Relaxed surfaces of LaNi2Ir3 (P6/mmm)

Miller indices refer to the conventional cell with roughly a = 5.3 Å, c = 4.1 Å. A slab's termination, or an adsorbate's site, needn't be the most stable one. Unless it was free, the lattice is the bulk crystal's, which may come from another functional.

A (11-21) slab (30 Ir, 10 La and 20 Ni atoms), relaxed in r2SCAN:
60
Lattice="6.6408 0 0 -0.7096 13.2626 0 0 0 26.6779" pbc="T T F"
Ir -0.609 13.168 8.101
La 4.516 1.955 8.94
Ni 2.031 6.383 8.936
Ni -0.219 10.87 8.887
Ni 1.693 12.905 8.917
Ir 1.148 1.937 9.023
Ni 0.006 4.267 8.983
Ir 4.432 5.293 9.011
Ir 0.906 8.534 9.031
La 4.256 8.62 9.015
Ir 4.077 11.999 9.033
Ir 2.341 4.096 9.84
Ir 2.031 10.648 9.905
Ni 2.471 1.881 11.133
Ir 0.162 2.986 11.126
Ir 3.328 6.303 11.097
Ir -0.181 9.593 11.105
Ni 4.22 10.704 11.149
Ir 2.965 12.94 11.125
Ni 4.535 4.055 11.15
La 0.037 6.259 11.185
Ni 2.121 8.488 11.172
La -0.321 12.901 11.177
Ir 4.74 1.8 12.202
Ir 4.387 8.435 12.223
Ir 2.61 0.663 13.335
Ni 0.361 1.781 13.35
La 2.45 3.972 13.339
Ir 5.771 3.972 13.339
Ni 4.539 6.164 13.328
Ir 2.29 7.282 13.343
Ni 0.035 8.417 13.335
La 2.095 10.604 13.339
Ir 5.416 10.604 13.339
Ni 4.156 12.79 13.343
Ir 0.16 6.145 14.476
Ir -0.197 12.772 14.455
La 4.863 1.686 15.493
Ni 0.365 3.89 15.527
Ni 2.429 6.064 15.545
La 4.511 8.307 15.501
Ni -0.029 10.504 15.529
Ni 2.07 12.72 15.506
Ir 1.572 1.642 15.581
Ir 4.738 4.959 15.552
Ir 1.226 8.267 15.553
Ir 4.372 11.614 15.572
Ir 2.559 3.849 16.838
Ir 2.16 10.559 16.773
Ir 0.114 9.209 17.645
Ir 3.285 12.674 17.647
Ni 2.87 1.562 17.742
Ir 0.468 2.652 17.667
Ni 4.894 3.678 17.695
La 0.384 5.99 17.738
Ir 3.752 6.008 17.655
La -0.065 12.587 17.663
Ni 2.498 8.303 17.761
Ni 4.41 10.338 17.791
Ir 4.799 8.04 18.577

A (11-21) slab (15 Ir, 5 La and 10 Ni atoms), relaxed in r2SCAN with the first 12 atoms held:
30
Lattice="6.6408 0 0 0.3548 6.6313 0 0 0 25.5741" pbc="T T F"
La 0.355 0.336 11.131
Ir 3.675 0.336 11.131
Ni 4.9 2.547 11.131
Ir 0.532 3.652 11.131
Ni 2.805 4.757 11.131
Ir 5.078 4.813 12.235
Ni 4.9 0.448 13.339
La 2.805 2.659 13.339
Ir 6.125 2.659 13.339
Ni 0.71 4.869 13.339
Ir 2.982 5.975 13.339
Ir 0.532 0.504 14.443
Ir 0.084 0.08 8.067
Ni 2.395 0.335 8.898
Ni 0.462 2.374 8.898
La 4.864 4.611 8.928
Ir 4.774 1.235 9.019
Ir 1.489 4.701 9.019
Ir 2.731 2.589 9.86
Ni 2.787 0.562 15.512
Ni 0.71 2.753 15.512
La 5.229 4.957 15.502
Ir 5.081 1.673 15.564
Ir 1.943 4.984 15.564
Ir 2.919 2.767 16.796
La 0.655 0.621 17.636
Ir 4.009 0.612 17.654
Ni 5.239 2.958 17.706
Ir 0.826 3.97 17.654
Ni 3.234 5.073 17.706

A (10-10) slab (9 Ir, 3 La and 6 Ni atoms), relaxed in r2SCAN with the first 6 atoms held:
18
Lattice="4.0337 0 0 0 5.2753 0 0 0 27.8229" pbc="T T F"
Ni 0 0 12.389
Ir 2.017 1.319 13.15
Ir 2.017 3.957 13.15
Ni 0 2.638 13.911
La 0 0 15.434
Ir 2.017 2.638 15.434
Ni 0 2.638 8.108
Ir 2.017 1.36 8.673
Ir 2.017 3.915 8.673
Ni 0 0 9.154
Ir 2.017 0 10.855
La 0 2.638 10.914
Ni 0 2.638 16.945
Ir 2.017 1.31 17.723
Ir 2.017 3.965 17.723
Ni 0 0 18.522
La 0 2.638 19.846
Ir 2.017 0 19.985

A (20-21) slab (36 Ir, 12 La and 24 Ni atoms), relaxed in r2SCAN:
72
Lattice="9.6391 0 0 -2.8871 10.148 0 0 0 27.5662" pbc="T T F"
La 6.553 10.084 8.105
Ni 3.346 3.693 8.602
Ni 1.967 8.789 8.555
Ir 6.519 0.534 8.931
Ir 5.721 2.935 8.901
Ir 1.023 2.979 8.874
Ir 4.967 5.588 8.905
Ir 4.381 8.04 8.938
Ir -0.398 8.174 8.898
Ni 6.816 7.227 9.145
Ni 8.14 2.5 9.159
La 3.429 0.957 9.809
La 1.926 6.048 9.816
Ni 6.907 4.703 10.221
Ni 5.286 9.736 10.575
Ir 0.237 1.431 10.766
Ir -0.39 4.01 10.778
Ir -1.113 6.528 10.776
Ir -1.948 9.045 10.767
Ir 2.882 9.032 10.818
Ir 4.38 4 10.855
Ni 1.999 3.274 11.112
Ni 0.488 8.407 11.185
La 6.776 1.971 11.82
La 5.366 6.966 11.8
Ni 1.965 0.541 12.385
Ni 0.491 5.635 12.532
Ir 7.699 4.922 12.704
Ir 3.647 2.387 12.777
Ir 2.885 4.957 12.772
Ir 2.179 7.458 12.786
Ir 1.481 10.037 12.792
Ir 6.317 10.036 12.817
Ni 3.896 9.319 13.08
Ni 5.29 4.261 13.155
La 0.508 2.874 13.764
La -0.974 7.962 13.802
Ni 3.883 6.576 14.411
Ni 5.277 1.518 14.486
Ir 2.857 0.8 14.75
Ir 7.692 0.799 14.774
Ir 6.994 3.379 14.78
Ir 6.288 5.88 14.794
Ir 5.526 8.45 14.789
Ir 1.474 5.915 14.863
Ni -0.957 5.202 15.034
Ni 0.456 0.147 15.181
La 2.397 8.865 15.746
La 3.807 3.871 15.766
Ni 8.686 2.429 16.381
Ni 7.174 7.563 16.454
Ir 6.291 1.805 16.748
Ir 4.793 6.837 16.711
Ir 1.482 1.792 16.8
Ir 0.647 4.309 16.79
Ir -0.076 6.827 16.789
Ir -0.703 9.406 16.8
Ni 3.887 1.1 16.991
Ni 2.266 6.134 17.345
La 7.247 4.789 17.75
La 5.744 9.879 17.758
Ni 2.357 3.61 18.421
Ni 1.033 8.337 18.408
Ir 5.541 0.155 18.635
Ir 4.792 2.797 18.629
Ir -0.068 2.663 18.668
Ir 4.206 5.249 18.661
Ir -1.489 7.858 18.692
Ir 3.452 7.902 18.665
Ni 7.207 2.047 19.011
Ni 5.828 7.144 18.964
La 2.62 0.753 19.461

A (10-11) slab (15 Ir, 5 La and 10 Ni atoms), relaxed in r2SCAN with the first 11 atoms held:
30
Lattice="5.2753 0 0 2.6377 6.0945 0 0 0 29.7509" pbc="T T F"
Ir 2.638 4.005 12.356
Ni 5.275 0.387 12.86
Ir 1.319 2.292 13.868
Ir 3.957 2.292 13.868
La 5.275 5.339 13.868
Ni 2.638 4.198 14.875
Ir 5.275 0.58 15.379
Ni 5.275 3.056 15.883
La 2.638 1.915 16.891
Ir 3.957 4.962 16.891
Ir 6.594 4.962 16.891
Ir 3.994 3.005 7.931
Ir 6.557 3.005 7.931
La 5.275 0.034 7.975
Ni 5.275 4.885 8.856
Ir 2.638 1.3 9.286
Ni 2.638 3.826 9.847
Ir 3.953 5.726 10.841
Ir 6.597 5.726 10.841
La 5.275 2.676 10.88
Ni 2.638 1.55 11.812
Ni 5.275 0.774 17.901
Ir 5.275 3.257 18.434
Ni 5.275 5.75 18.834
La 2.638 4.565 19.899
Ir 1.266 1.498 19.973
Ir 4.009 1.498 19.973
Ni 5.275 3.425 20.953
Ir 5.275 5.82 21.249
Ni 2.638 2.112 21.849

A (30-31) slab (48 Ir, 16 La and 32 Ni atoms), relaxed in r2SCAN:
96
Lattice="10.5507 0 0 2.6377 12.9348 0 0 0 27.0377" pbc="T T F"
Ir 2.631 1.909 7.955
Ni 5.27 12.418 8.512
Ni 7.882 8.052 8.63
Ir 9.288 10.109 8.641
La 5.227 3.697 8.721
La 10.594 3.681 8.722
Ni 2.666 8.046 8.681
Ir 11.814 10.109 8.652
Ir 4.018 10.201 8.667
Ir 6.532 10.2 8.653
Ni 10.551 12.263 8.857
Ir 2.637 5.692 9.255
Ir 7.913 5.715 9.268
Ni 7.999 11.942 9.709
Ni 2.551 11.95 9.703
Ir 1.281 1.085 9.926
Ir 3.996 1.083 9.914
Ir 6.646 1.136 9.989
Ir 9.178 1.136 9.998
Ni 2.64 3.252 10.004
Ni 7.911 3.254 9.966
La 5.276 7.63 10.005
La 10.55 7.595 10.012
Ir 2.632 9.479 10.734
Ir 7.92 9.46 10.711
Ir 6.585 4.889 11.349
Ni 2.635 7.058 11.343
La 5.269 11.376 11.341
Ni 5.241 2.724 11.393
Ni 10.583 2.716 11.406
Ir 1.324 4.896 11.383
Ir 3.952 4.9 11.382
Ir 9.238 4.886 11.352
Ni 7.915 7.05 11.366
La 10.558 11.311 11.44
Ir 10.523 0.244 12.029
Ir 5.304 0.263 12.025
La 2.638 2.13 12.82
La 7.913 2.165 12.825
Ir 3.971 8.624 12.816
Ir 6.571 8.645 12.786
Ir 9.248 8.64 12.804
Ir 11.859 8.621 12.833
Ni 2.65 10.773 12.847
Ni 7.902 10.797 12.79
Ni 5.295 6.486 12.862
Ni 10.532 6.481 12.866
Ir 5.273 4.048 13.517
Ir 10.553 4.046 13.521
Ni 5.294 1.613 14.171
Ni 10.531 1.607 14.176
La 7.913 5.929 14.212
La 2.637 5.963 14.218
Ni 10.562 10.232 14.248
Ni 5.263 10.256 14.191
Ir 3.942 12.405 14.221
Ir 6.605 12.407 14.204
Ir 9.216 12.389 14.234
Ir 11.893 12.384 14.252
Ir 5.303 7.85 15.008
Ir 10.522 7.831 15.012
Ni 5.243 5.378 15.632
Ni 10.585 5.37 15.645
La 7.906 9.718 15.597
Ni 2.641 1.035 15.694
Ni 7.911 1.044 15.672
Ir 1.324 3.194 15.656
Ir 3.951 3.198 15.654
Ir 6.588 3.208 15.686
Ir 9.241 3.205 15.689
La 2.644 9.653 15.696
Ir 5.281 11.549 16.304
Ir 10.544 11.569 16.327
La 5.276 0.499 17.025
La 10.55 0.464 17.033
Ni 2.636 4.842 17.033
Ir 6.648 6.958 17.04
Ir 9.18 6.957 17.048
Ni 7.915 4.84 17.071
Ir 3.994 7.009 17.112
Ir 11.83 7.01 17.124
Ni 5.362 9.078 17.335
Ni 10.464 9.086 17.329
Ir 2.638 2.402 17.782
Ir 7.913 2.379 17.77
Ni 7.913 8.766 18.18
La 5.232 4.413 18.316
La 10.599 4.397 18.317
Ni 2.61 0.048 18.357
Ni 7.944 0.042 18.408
Ir 3.895 10.828 18.371
Ir 11.931 10.828 18.385
Ir 6.65 10.919 18.385
Ir 9.175 10.919 18.396
Ni 2.643 8.61 18.525
Ir 2.645 6.185 19.083

A (21-32) slab (48 Ir, 16 La and 32 Ni atoms), relaxed in r2SCAN:
96
Lattice="6.6408 0 0 -3.1597 22.3211 0 0 0 26.1335" pbc="T T F"
Ir 3.21 0.016 7.963
La 6.551 0.047 8.085
Ni 3.609 13.547 8.203
Ni 2.145 2.139 8.357
Ir -0.225 3.222 8.618
Ir 1.422 14.566 8.608
Ni -0.794 15.49 8.616
Ir -0.906 20.032 8.631
Ir 4.109 8.651 8.722
Ni 4.218 4.264 8.799
La 1.363 17.732 9.132
Ir -1.844 17.757 9.133
La -0.293 6.499 9.202
Ir 3.058 6.507 9.303
Ni 1.801 8.757 9.581
Ir 3.61 15.454 9.643
Ni 3.517 19.846 9.619
Ir 1.88 4.227 9.673
Ir 1.223 20.936 9.766
Ir -0.583 9.591 9.89
Ni 3.703 10.757 9.878
Ni -1.077 22.018 10.116
Ir 2.588 12.964 10.31
La -0.747 12.966 10.376
Ir 0.882 1.852 10.497
La 4.167 1.893 10.551
Ni 1.39 15.179 10.92
Ni -0.308 4.036 10.963
Ir 1.462 10.768 10.958
Ir -0.88 16.246 11.001
Ir 3.284 21.862 11.144
Ir 4.059 5.08 11.156
Ni 3.48 17.406 11.235
Ni 1.746 6.131 11.417
Ir 2.185 19.506 11.725
Ir 0.544 8.293 11.776
La 3.797 8.336 11.837
La -1.068 19.498 11.804
Ni -0.726 10.488 12.194
Ni 0.971 21.678 12.157
Ir 3.656 11.598 12.302
Ir 1.203 17.179 12.367
Ir 1.914 0.481 12.476
Ir -0.525 6.018 12.463
Ni 1.384 12.702 12.566
Ni 6.286 1.543 12.689
Ir 0.138 14.832 12.998
La 3.497 14.839 12.977
Ir 5.084 3.688 13.135
La 1.724 3.681 13.157
Ni -1.064 16.978 13.445
Ni 3.838 5.819 13.567
Ir -0.895 12.503 13.67
Ir 3.308 18.04 13.657
Ir 4.018 1.341 13.767
Ir 1.566 6.923 13.831
Ni -0.693 8.033 13.94
Ni 1.091 19.164 13.976
La 1.424 10.184 14.296
La 3.13 21.344 14.33
Ir 4.678 10.228 14.357
Ir -0.123 21.335 14.409
Ni 3.475 12.39 14.717
Ni 1.741 1.115 14.899
Ir 1.163 13.44 14.978
Ir -1.222 18.979 14.989
Ir 6.102 2.274 15.132
Ni 3.831 3.342 15.214
Ir 3.76 7.752 15.175
Ni -1.111 14.484 15.171
La 1.055 16.627 15.583
Ir -2.301 16.668 15.636
La -0.672 5.555 15.758
Ir 2.633 5.556 15.823
Ni 3.139 18.824 16.018
Ir -0.836 8.929 16.243
Ni 1.519 7.764 16.256
Ir 0.839 19.905 16.368
Ir 1.612 3.067 16.49
Ir 3.342 14.293 16.461
Ni -1.455 20.996 16.515
Ni 3.421 9.764 16.552
Ir 2.164 12.014 16.83
La -1.126 12.021 16.931
Ir 0.425 0.764 17
La 3.858 0.788 17.001
Ni 1.003 14.257 17.335
Ir 1.113 9.87 17.412
Ni 6.016 3.03 17.517
Ir 3.8 3.954 17.526
Ir -1.194 15.298 17.516
Ir 2.968 20.81 17.503
Ni 3.077 16.382 17.776
Ni 1.613 4.974 17.931
La -1.329 18.474 18.048
Ir 2.011 18.505 18.171

A (0001) slab (24 Ir, 8 La and 16 Ni atoms), relaxed in r2SCAN:
48
Lattice="5.2753 0 0 0 9.1372 0 0 0 31.7748" pbc="T T F"
Ni 2.638 7.368 7.932
Ni 0 6.182 7.985
La 0 0.188 8.259
Ir 2.638 0.022 9.758
Ir 0 4.518 9.824
Ir 1.348 2.317 9.893
Ir 3.928 2.317 9.893
Ir 1.319 6.866 9.877
Ir 3.957 6.866 9.877
La 2.638 4.574 11.79
Ni 0 6.021 11.841
Ni 2.638 7.699 11.846
Ni 2.638 1.484 11.853
Ni 0 3.036 11.864
La 0 0.002 11.965
Ir 1.325 6.839 13.843
Ir 3.95 6.839 13.843
Ir 1.324 2.279 13.878
Ir 3.951 2.279 13.878
Ir 0 4.558 13.881
Ir 2.638 9.132 13.911
Ni 2.638 1.545 15.909
Ni 0 3.012 15.896
La 2.638 4.559 15.853
Ni 0 6.113 15.866
Ni 2.638 7.58 15.879
La 0 9.128 15.922
Ir 1.313 2.27 17.932
Ir 3.963 2.27 17.932
Ir 0 4.564 17.864
Ir 1.314 6.848 17.897
Ir 3.962 6.848 17.897
Ir 2.638 9.127 17.894
La 2.638 4.571 19.81
Ni 2.638 1.453 19.934
Ni 0 3.13 19.929
Ni 0 6.053 19.921
Ni 2.638 7.605 19.911
La 0 0.005 19.984
Ir 1.319 2.297 21.898
Ir 3.956 2.297 21.898
Ir 1.29 6.885 21.882
Ir 3.985 6.885 21.882
Ir 0 4.591 22.017
Ir 2.638 9.087 21.951
La 2.638 4.757 23.516
Ni 2.638 1.614 23.79
Ni 0 2.799 23.842

A (21-31) slab (42 Ir, 14 La and 28 Ni atoms), relaxed in r2SCAN:
84
Lattice="9.6391 0 0 -3.8649 12.7068 0 0 0 26.752" pbc="T T F"
Ir 5.959 10.65 7.898
Ni 6.226 5.979 8.271
Ni 4.203 12.23 8.27
Ir 5.8 0.102 8.681
Ir 3.919 6.471 8.697
La 2.876 9.554 8.707
Ir 0.928 0.205 8.764
La 4.712 3.262 8.761
Ir -1.049 6.531 8.772
Ni 3.317 0.54 9.134
Ni 1.399 6.834 9.087
Ir 1.637 2.449 9.504
Ir -0.236 8.755 9.531
Ni -1.803 10.759 9.507
Ni 0.116 4.521 9.622
Ir 2.51 4.878 10.125
Ir 0.554 11.213 10.082
La 8.235 1.794 10.231
Ir 7.279 4.966 10.215
La 6.31 8.175 10.192
Ir 5.342 11.248 10.265
Ni 2.942 11.813 10.706
Ni 4.866 5.498 10.761
Ir 5.068 0.979 10.968
Ir 3.12 7.344 10.968
Ni 3.371 2.795 11.271
Ni 1.47 9.192 11.273
Ir 5.797 3.365 11.731
La 1.959 0.181 11.806
Ir 0.95 3.393 11.757
La 0.047 6.569 11.832
Ir 3.86 9.722 11.76
Ir -0.968 9.773 11.787
Ni 8.197 3.939 12.33
Ni 6.258 10.291 12.34
Ir 6.542 5.801 12.563
Ir 4.574 12.167 12.585
Ni 4.821 7.625 12.823
Ni 6.75 1.293 12.853
Ir -0.477 1.859 13.376
Ir 4.342 1.859 13.376
La 3.381 5.018 13.383
Ir -2.41 8.213 13.376
Ir 2.41 8.213 13.376
La 1.439 11.408 13.369
Ni 1.934 2.426 13.899
Ni -0.001 8.801 13.928
Ir 0.245 4.259 14.167
Ir -1.723 10.624 14.189
Ni -1.438 6.135 14.412
Ni -3.378 12.487 14.422
La 6.725 3.538 14.946
La 4.773 9.857 14.92
Ir 7.734 0.326 14.995
Ir 2.887 0.354 15.021
Ir 0.959 6.704 14.992
Ir 5.788 6.652 14.965
Ni 5.313 0.924 15.481
Ni 3.35 7.233 15.479
Ir 3.617 2.74 15.784
Ir 1.699 9.082 15.784
Ni 1.877 4.612 16.046
Ni -0.047 10.928 15.991
La 0.449 1.925 16.521
Ir -0.522 5.178 16.487
Ir -2.459 11.46 16.537
La -1.49 8.251 16.56
Ir 2.31 11.547 16.627
Ir 4.266 5.213 16.67
Ni 4.704 11.905 17.13
Ir 7.047 1.27 17.248
Ni 6.623 5.666 17.245
Ir 5.056 7.671 17.221
Ni 5.368 3.179 17.618
Ni 3.42 9.592 17.665
La 3.972 0.457 17.991
Ir 7.757 3.514 17.988
La 1.944 6.872 18.045
Ir 5.869 9.895 17.98
Ir 2.884 3.617 18.071
Ir 0.901 9.955 18.055
Ni 0.617 4.195 18.482
Ni -1.407 10.447 18.481
Ir -1.139 5.776 18.854

A (21-30) slab (36 Ir, 12 La and 24 Ni atoms), relaxed in r2SCAN:
72
Lattice="8.0674 0 0 0 13.9572 0 0 0 26.0006" pbc="T T F"
Ir 2.018 7.125 7.966
La 8.063 13.829 8.157
Ni 0.009 10.675 8.528
Ir 1.897 2.51 8.742
Ir 6.169 2.501 8.734
Ir 2.094 9.538 8.847
Ni 4.031 11.06 8.787
Ni 4.06 8.022 8.931
Ni 8.054 8.121 8.943
Ir 6.002 9.497 8.877
La 0.048 5.012 9.512
La 3.974 4.983 9.595
Ir 1.891 11.921 9.626
Ir 6.167 11.878 9.629
Ni 4.034 1.903 9.876
Ni 8.064 2.032 10.206
Ir 2.009 0.513 10.39
Ir 6.055 0.489 10.353
Ir 6.049 7.511 10.366
Ni 4.029 12.955 10.442
Ir 2.016 7.496 10.459
Ni 8.065 13.024 10.882
Ir 5.973 2.976 11.247
Ir 2.088 2.994 11.257
La 0.025 9.963 11.365
La 4.021 10.005 11.406
Ni 0.002 6.972 11.796
Ni 4.028 6.984 11.808
Ir 6.044 5.455 12.019
Ir 2.02 5.468 12.101
Ir 2.095 12.509 12.156
Ir 5.97 12.521 12.151
Ni 8.065 3.933 12.262
Ni 4.033 3.96 12.494
La 4.032 0.975 12.907
Ir 2.019 7.981 13.044
Ir 6.052 7.97 12.956
La 8.066 1.019 13.094
Ni 8.066 11.991 13.507
Ni 4.032 12.018 13.739
Ir 1.936 3.43 13.85
Ir 6.128 3.442 13.845
Ir 6.054 10.483 13.9
Ir 2.01 10.496 13.982
Ni 4.035 8.979 14.204
Ni 8.061 8.967 14.193
La 8.055 5.946 14.594
La 4.059 5.988 14.636
Ir 6.122 12.958 14.743
Ir 1.939 12.975 14.754
Ni 4.031 2.927 15.118
Ir 6.049 8.455 15.541
Ir 2.021 1.505 15.648
Ir 6.042 1.481 15.611
Ni 8.063 2.996 15.558
Ir 2.015 8.44 15.634
Ni 4.03 13.919 15.795
Ni 0 0.091 16.124
Ir 5.925 4.031 16.374
Ir 2.133 4.073 16.371
La 8.008 10.968 16.405
La 4.081 10.94 16.488
Ir 1.969 6.454 17.123
Ni 4.021 7.83 17.058
Ni 0.026 7.929 17.069
Ni 8.065 4.892 17.214
Ir 6.128 6.413 17.153
Ir 2.135 13.45 17.266
Ir 5.931 13.441 17.258
Ni 4.043 5.276 17.472
La 4.029 2.122 17.844
Ir 6.051 8.826 18.034

A (11-22) slab (21 Ir, 7 La and 14 Ni atoms), relaxed in r2SCAN:
42
Lattice="6.6408 0 0 0 9.1372 0 0 0 26.8551" pbc="T T F"
Ir 2.312 6.719 7.976
Ni 4.62 1.412 8.701
La 4.633 4.669 8.747
Ni 4.445 7.627 8.715
Ir 1.197 4.564 8.798
Ir 0.192 6.872 9.421
Ir 0.12 2.417 9.472
La 2.381 0.024 10.21
Ni 2.454 3.042 10.186
Ir 5.836 9.123 10.155
Ni 2.472 6.098 10.298
Ir 4.686 2.31 10.98
Ir 4.734 6.866 11.041
Ni 0.347 1.541 11.83
Ir 3.716 4.561 11.824
Ni 0.39 7.602 11.802
La 0.376 4.566 11.869
Ir 2.636 2.249 12.609
Ir 2.641 6.863 12.643
Ni 4.9 2.999 13.428
Ni 4.9 6.086 13.428
Ir 1.58 9.127 13.428
La 4.9 9.126 13.428
Ir 0.524 2.249 14.246
Ir 0.518 6.863 14.212
Ni 2.812 1.541 15.025
La 2.784 4.566 14.986
Ir 6.085 4.561 15.031
Ni 2.77 7.602 15.053
Ir 5.067 6.866 15.814
Ir 5.114 2.31 15.875
La 0.778 0.024 16.645
Ni 0.688 6.098 16.557
Ni 0.706 3.042 16.669
Ir 3.964 9.123 16.7
Ir 3.04 2.417 17.383
Ir 2.968 6.872 17.434
Ir 1.963 4.564 18.057
La 5.167 4.669 18.108
Ni 5.355 7.627 18.14
Ni 5.181 1.412 18.154
Ir 0.848 6.719 18.879
